Relaxed crystal structures

Ag5SbS4 (Cmc21), relaxed in PBE:
{"group": "Cmc2_1", "cell": {"a": 7.731, "b": 12.536, "c": 9.216}, "sites": [["Ag", "4a", 0, 0.1361, 0], ["Ag", "8b", 0.1984, 0.0666, 0.3621], ["Ag", "8b", 0.1884, 0.3876, 0.1725], ["Sb", "4a", 0, 0.3227, 0.5561], ["S", "4a", 0, 0.0132, 0.6734], ["S", "4a", 0, 0.4828, 0.9846], ["S", "8b", 0.2369, 0.2709, 0.3919]]}
